Relaxed structures from a DFT study of interstitial H in amorphous In-Zn oxide (In:Zn = 1:5)

They can include metastable forms and reference structures, such as a clean host or a free molecule. Learned potentials proposed many of the starting structures, and made any amorphous part.

A periodic cell (HIn12O78Zn60, charge -1), relaxed in HSE06:
151
Lattice="12.2446 0 0 0 12.2446 0 0 0 12.2446" pbc="T T T"
O 9.257 11.084 0.013
Zn 7.479 10.38 0.364
O 5.818 11.175 0.374
Zn 7.685 3.198 0.622
Zn 11.87 1.61 0.732
O 0.52 7.072 0.801
O 3.795 7.87 0.771
In 5.884 0.979 0.901
O 10.151 8.01 0.899
O 1.25 2.812 1.043
O 5.663 3.12 0.971
H 8.01 5.751 1.014
Zn 11.758 9.06 1.111
O 0.741 0.093 1.25
O 10.994 4.18 1.298
Zn 4.007 10.957 1.258
O 1.353 9.761 1.543
O 10.207 1.092 1.61
In 5.603 6.805 1.612
Zn 2.059 7.936 1.648
O 3.946 0.684 1.679
Zn 2.205 1.349 1.847
In 11.048 6.264 1.754
O 7.685 6.2 1.851
Zn 8.531 8.168 1.938
O 4.064 5.344 1.982
In 9.648 11.438 2.163
Zn 0.44 4.011 2.251
O 8.002 10.076 2.265
Zn 10.115 2.861 2.461
O 8.206 3.102 2.526
Zn 4.963 3.679 2.719
O 11.126 10.073 2.784
O 6.314 0.544 3.024
O 4.511 10.534 3.074
In 0.761 11.124 3.122
Zn 6.485 10.792 3.174
Zn 7.992 4.852 3.343
Zn 2.867 5.72 3.518
O 2.494 7.653 3.511
O 5.713 7.673 3.463
O 2.237 0.368 3.672
Zn 7.775 1.586 3.727
O 1.229 4.797 3.708
Zn 4.079 8.797 3.772
In 4.32 0.456 3.877
O 8.967 7.901 3.873
O 9.053 0.089 4.018
O 4.162 2.577 4.133
O 6.202 4.578 4.074
Zn 10.243 6.357 4.119
O 11.055 2.926 4.18
Zn 10.463 9.069 4.351
O 11.967 12.2 4.601
Zn 7.298 8.306 4.666
Zn 10.516 1.109 4.819
Zn 5.524 6.211 4.833
Zn 1.142 8.153 4.789
O 9.051 5.117 5.019
O 11.566 7.496 5.037
O 1.261 10.083 5.006
O 6.998 10.177 4.959
Zn 0.325 3.906 5.113
Zn 1.346 0.865 5.271
O 3.752 5.535 5.341
O 8.035 2.378 5.485
Zn 8.611 11.139 5.494
Zn 6.679 3.701 5.718
O 4.075 8.867 5.724
Zn 9.885 3.493 5.781
In 3.558 3.458 5.92
O 4.379 11.79 5.939
O 1.611 2.663 5.997
O 10.168 10.063 5.987
O 6.742 7.068 6.094
Zn 2.855 10.416 6.052
Zn 5.557 10.119 6.188
Zn 11.988 10.883 6.22
Zn 3.434 7.142 6.462
Zn 8.351 6.074 6.569
O 10.49 1.805 6.737
O 11.552 4.538 6.674
O 1.523 7.573 6.65
O 5.388 2.396 6.89
In 11.832 6.559 6.913
Zn 7.231 1.397 6.966
O 0.8 0.099 7.063
O 8.126 11.93 7.172
Zn 0.086 1.972 7.262
O 7.155 4.621 7.409
O 9.802 7.09 7.453
Zn 4.764 0.495 7.673
Zn 9.978 9.047 7.671
O 6.19 9.338 7.845
O 3.513 4.225 7.99
Zn 6.246 7.326 7.979
Zn 9.526 0.771 8.104
O 11.882 9.719 8.1
O 2.767 10.142 8.069
Zn 5.456 3.866 8.311
O 4.153 7.156 8.294
In 1.335 8.617 8.472
Zn 1.889 11.867 8.548
Zn 4.388 9.177 8.621
Zn 7.455 10.677 8.577
O 3.248 1.014 8.684
O 7.978 1.922 8.728
Zn 8.388 3.739 8.659
O 0.706 6.287 8.763
O 0.557 2.78 8.932
Zn 2.524 2.816 8.911
Zn 11.808 4.475 9.003
Zn 2.849 5.834 9.041
O 6.011 11.965 9.101
O 9.114 9.804 9.287
O 9.861 4.615 9.353
Zn 9.363 6.522 9.372
O 7.344 6.735 9.519
O 10.504 0.214 9.614
Zn 11.089 10.672 9.625
Zn 11.979 1.408 10.063
Zn 6.689 1.462 10.134
O 6.04 3.644 10.11
O 1.233 0.127 10.379
O 10.689 7.463 10.361
O 5.043 9.223 10.437
O 1.74 8.449 10.471
Zn 3.085 0.869 10.736
Zn 5.167 11.229 10.743
Zn 6.987 5.209 10.827
O 2.885 2.855 10.882
O 2.42 5.628 10.936
In 0.4 6.811 10.921
Zn 6.381 7.893 10.861
O 12.073 4.773 11.013
O 4.971 1.103 11.178
In 9.631 8.995 11.286
O 10.836 2.15 11.426
Zn 3.396 8.875 11.387
O 11.652 9.977 11.435
Zn 4.706 3.124 11.468
Zn 10.289 4.084 11.51
Zn 9.481 0.706 11.64
Zn 1.437 3.894 11.576
O 3.213 10.88 11.728
O 5.628 6.252 11.841
O 7.656 1.446 11.924
O 8.458 4.708 11.989
In 1.14 10.964 11.951
O 7.704 8.537 12.08
Zn 3.68 5.981 12.236

A periodic cell (In12O78Zn60), relaxed in r2SCAN:
150
Lattice="12.2446 0 0 0 12.2446 0 0 0 12.2446" pbc="T T T"
Zn 3.69 5.932 0.005
O 9.329 11.116 0.042
Zn 7.503 10.411 0.362
O 5.807 11.158 0.377
In 9.615 6.093 0.497
Zn 7.737 3.162 0.58
O 3.891 7.847 0.703
In 5.873 0.981 0.882
Zn 11.863 1.686 0.875
O 5.703 3.134 0.912
O 0.65 6.902 0.958
O 10.107 8.059 1.074
O 0.725 0.094 1.238
Zn 3.953 11.018 1.243
O 1.031 3.016 1.264
In 5.73 6.783 1.541
Zn 11.849 8.604 1.526
O 1.29 9.66 1.537
O 3.873 0.765 1.636
Zn 2.209 7.904 1.627
O 10.187 1.242 1.688
Zn 0.309 4.995 1.756
O 7.808 6.324 1.782
Zn 2.135 1.524 1.898
O 4.112 5.347 1.94
O 10.562 5.086 2.134
Zn 8.45 8.265 2.086
In 9.726 11.499 2.169
O 8.019 10.149 2.269
Zn 10.18 3.065 2.527
O 8.232 3.162 2.46
Zn 4.98 3.673 2.67
O 11.141 10.051 2.817
O 6.316 0.584 2.998
O 4.5 10.582 3.051
In 0.779 11.117 3.108
Zn 7.966 4.954 3.216
Zn 6.48 10.835 3.167
O 5.757 7.686 3.42
O 1.104 5.013 3.523
Zn 2.862 5.68 3.465
O 2.618 7.654 3.497
Zn 7.822 1.626 3.648
O 2.209 0.404 3.659
Zn 10.362 6.21 3.785
Zn 4.156 8.825 3.767
In 4.3 0.479 3.857
O 9.043 7.787 3.91
O 9.053 0.099 4.011
O 6.211 4.602 4.003
O 4.163 2.603 4.098
O 11.073 2.879 4.206
Zn 10.481 9.018 4.345
Zn 7.332 8.277 4.63
O 11.953 12.157 4.626
O 11.632 7.393 4.732
Zn 1.223 8.106 4.723
Zn 10.515 1.095 4.839
Zn 0.404 3.879 4.844
Zn 5.484 6.22 4.773
O 9.126 5.1 4.88
O 7.005 10.145 4.927
O 1.281 10.037 4.99
Zn 1.331 0.847 5.277
O 3.736 5.503 5.32
O 8.055 2.363 5.446
Zn 8.613 11.122 5.45
Zn 6.7 3.693 5.613
Zn 9.923 3.51 5.732
O 4.094 8.824 5.737
O 1.591 2.684 5.939
In 3.57 3.433 5.931
O 10.156 10.026 5.948
O 4.376 11.752 5.94
O 6.743 7.043 6.035
Zn 2.86 10.37 6.058
Zn 5.576 10.094 6.183
Zn 12.01 10.837 6.204
Zn 8.383 6.072 6.378
O 11.64 4.568 6.527
Zn 3.425 7.095 6.456
O 1.492 7.492 6.634
In 11.764 6.62 6.721
O 10.513 1.859 6.762
O 5.403 2.341 6.842
Zn 7.222 1.347 6.897
O 0.802 0.091 7.081
O 8.16 11.905 7.148
Zn 0.133 1.978 7.247
O 7.18 4.611 7.316
O 9.764 7.085 7.406
Zn 9.916 9.054 7.61
Zn 4.769 0.458 7.669
O 6.23 9.302 7.832
Zn 6.323 7.288 7.927
O 3.566 4.148 8.048
O 11.876 9.649 7.986
Zn 9.525 0.79 8.066
O 2.737 10.038 8.074
Zn 5.542 3.763 8.257
O 4.242 7.105 8.267
Zn 8.486 3.721 8.427
In 1.28 8.496 8.511
Zn 1.909 11.784 8.541
Zn 11.899 4.498 8.553
Zn 4.41 9.154 8.588
Zn 7.491 10.648 8.562
O 3.259 0.944 8.724
O 7.969 1.943 8.672
O 0.265 6.402 8.834
Zn 2.565 2.75 8.993
O 0.569 2.828 8.957
O 9.999 4.556 9.15
O 6.061 11.949 9.069
Zn 3.276 5.746 9.214
Zn 9.385 6.5 9.29
O 9.145 9.743 9.276
O 7.38 6.682 9.481
Zn 11.104 10.698 9.455
O 10.469 0.222 9.601
Zn 12.038 1.341 10.036
Zn 6.693 1.467 10.093
O 5.975 3.592 10.103
O 1.186 0.014 10.351
O 5.058 9.233 10.411
O 1.784 8.271 10.495
Zn 6.951 5.146 10.73
Zn 5.247 11.212 10.716
Zn 3.067 0.686 10.812
Zn 6.42 7.896 10.807
O 2.438 5.487 10.908
O 10.35 7.038 10.878
O 2.8 2.693 10.99
Zn 10.368 3.847 10.958
In 0.4 6.697 11.028
O 4.982 1.058 11.144
O 11.681 9.807 11.113
O 10.917 2.082 11.432
Zn 3.408 8.887 11.368
In 9.713 9.078 11.354
Zn 9.498 0.686 11.541
Zn 4.645 3.064 11.464
O 11.976 4.771 11.629
Zn 1.396 3.77 11.67
O 8.611 4.531 11.718
O 5.655 6.219 11.742
O 3.128 10.873 11.744
O 7.688 1.427 11.863
O 7.743 8.582 12.008
In 0.998 10.865 11.978
